Relaxed point defects in NaCaAsO4 (Cmcm)

Each is one defect in a periodic cell, named by the atoms that it adds and removes. Nearby atoms may have rearranged, and its site needn't be the most stable one. Unless it was free, the lattice is the bulk crystal's, which may come from another functional.

One Ca vacancy (As16Ca15Na16O64, net moment 2 μB), relaxed in r2SCAN:
111
Lattice="11.6616 0 0 5.8308 -9.2052 7.1311 -11.6616 0 -14.2623" pbc="T T T"
Na -2.411 -1.562 -12.772
Na -8.857 -1.62 -12.657
O -5.685 -2.33 -11.002
O 0.151 -2.464 -10.851
Ca -2.804 -4.606 -10.692
Ca -5.695 -0.071 -10.702
Ca 0.127 -0.128 -10.715
O -2.775 -2.259 -10.462
O 3.063 -2.277 -10.402
As -5.734 -5.95 -9.069
As 0.126 -5.994 -8.975
O -7.059 -4.859 -8.971
As -2.784 -1.406 -9.028
As 3.053 -1.387 -8.992
O -4.323 -4.985 -8.882
O -1.241 -4.965 -8.915
O 1.492 -4.966 -8.88
O -7.24 -0.353 -8.916
O -4.161 -0.386 -8.915
O -1.424 -0.378 -8.897
O 1.684 -0.368 -8.897
Na -5.653 -2.941 -8.806
Na 0.118 -2.998 -8.711
O -5.896 -7.084 -7.871
O -2.807 -2.44 -7.705
O 0.073 -6.986 -7.628
O 3.069 -2.379 -7.639
Ca 3.071 -4.594 -7.161
Ca -2.752 -4.636 -7.138
Ca -5.707 0 -7.131
Ca 0.139 0 -7.131
O 0.096 -2.188 -6.586
O 6.003 -2.223 -6.564
O -2.849 -6.814 -6.514
O 2.909 -6.745 -6.461
Na 6.042 -6.933 -5.685
Na -2.727 -1.612 -5.566
Na 0.243 -6.177 -5.532
Na 2.978 -1.635 -5.486
O -1.337 -8.859 -5.364
O 1.647 -8.9 -5.33
O -4.29 -4.293 -5.339
O 4.603 -4.276 -5.348
O -1.206 -4.232 -5.318
O 1.541 -4.155 -5.323
As 5.993 -3.324 -5.311
As -2.67 -7.823 -5.188
As 2.933 -7.803 -5.163
As 0.139 -3.176 -5.234
O 4.355 -8.676 -5.1
O -4.038 -8.776 -5.034
O -2.4 -6.892 -3.787
O 5.997 -2.423 -3.816
O 0.125 -2.27 -3.834
O 2.678 -6.915 -3.724
Ca -2.752 -4.604 -3.563
Ca 3.078 -4.601 -3.569
O 8.508 -2.289 -3.408
O 5.956 -6.935 -3.298
O 0.167 -6.782 -3.315
O 3.431 -2.312 -3.345
O 1.793 -0.429 -2.098
As 8.763 -1.402 -1.968
O -1.476 -0.528 -2.032
As 5.97 -6.028 -1.897
As 3.161 -1.381 -1.944
As 0.163 -5.881 -1.82
O 4.625 -4.972 -1.813
O 7.372 -5.05 -1.809
O -1.228 -4.928 -1.784
O 1.54 -4.911 -1.793
O 4.494 -0.346 -1.768
O 7.478 -0.304 -1.801
Na 3.103 -7.593 -1.566
Na 8.809 -7.569 -1.646
Na 6.073 -3.027 -1.6
Na 0.211 -2.272 -1.447
O 8.739 -2.46 -0.671
O 0.173 -6.982 -0.568
O 2.982 -2.39 -0.618
O 5.927 -7.016 -0.546
Ca 3.079 -4.569 0.007
Ca 8.902 -4.61 0.03
Ca 5.987 0 0
O 8.9 -6.826 0.507
O 5.904 -2.219 0.496
O 3.024 -6.765 0.573
O 11.597 -2.12 0.739
Na 5.949 -6.206 1.579
Na 11.84 -6.263 1.674
O 7.323 -4.239 1.748
O 10.253 -8.851 1.784
O 1.67 -8.818 1.783
O 4.406 -8.826 1.765
O 7.514 -8.836 1.765
O 10.433 -4.345 1.839
O 1.508 -4.219 1.751
O 4.59 -4.239 1.783
As 5.957 -3.21 1.843
As 3.047 -7.798 1.896
As 8.884 -7.817 1.861
As 11.759 -3.254 1.937
O 3.056 -6.945 3.33
O 8.894 -6.927 3.27
Ca 5.958 -9.076 3.583
Ca 11.798 -9.133 3.57
Ca 3.027 -4.599 3.56
O 5.981 -6.74 3.719
O 11.807 -6.875 3.87
Na 8.636 -7.584 5.525
Na 15.082 -7.642 5.64
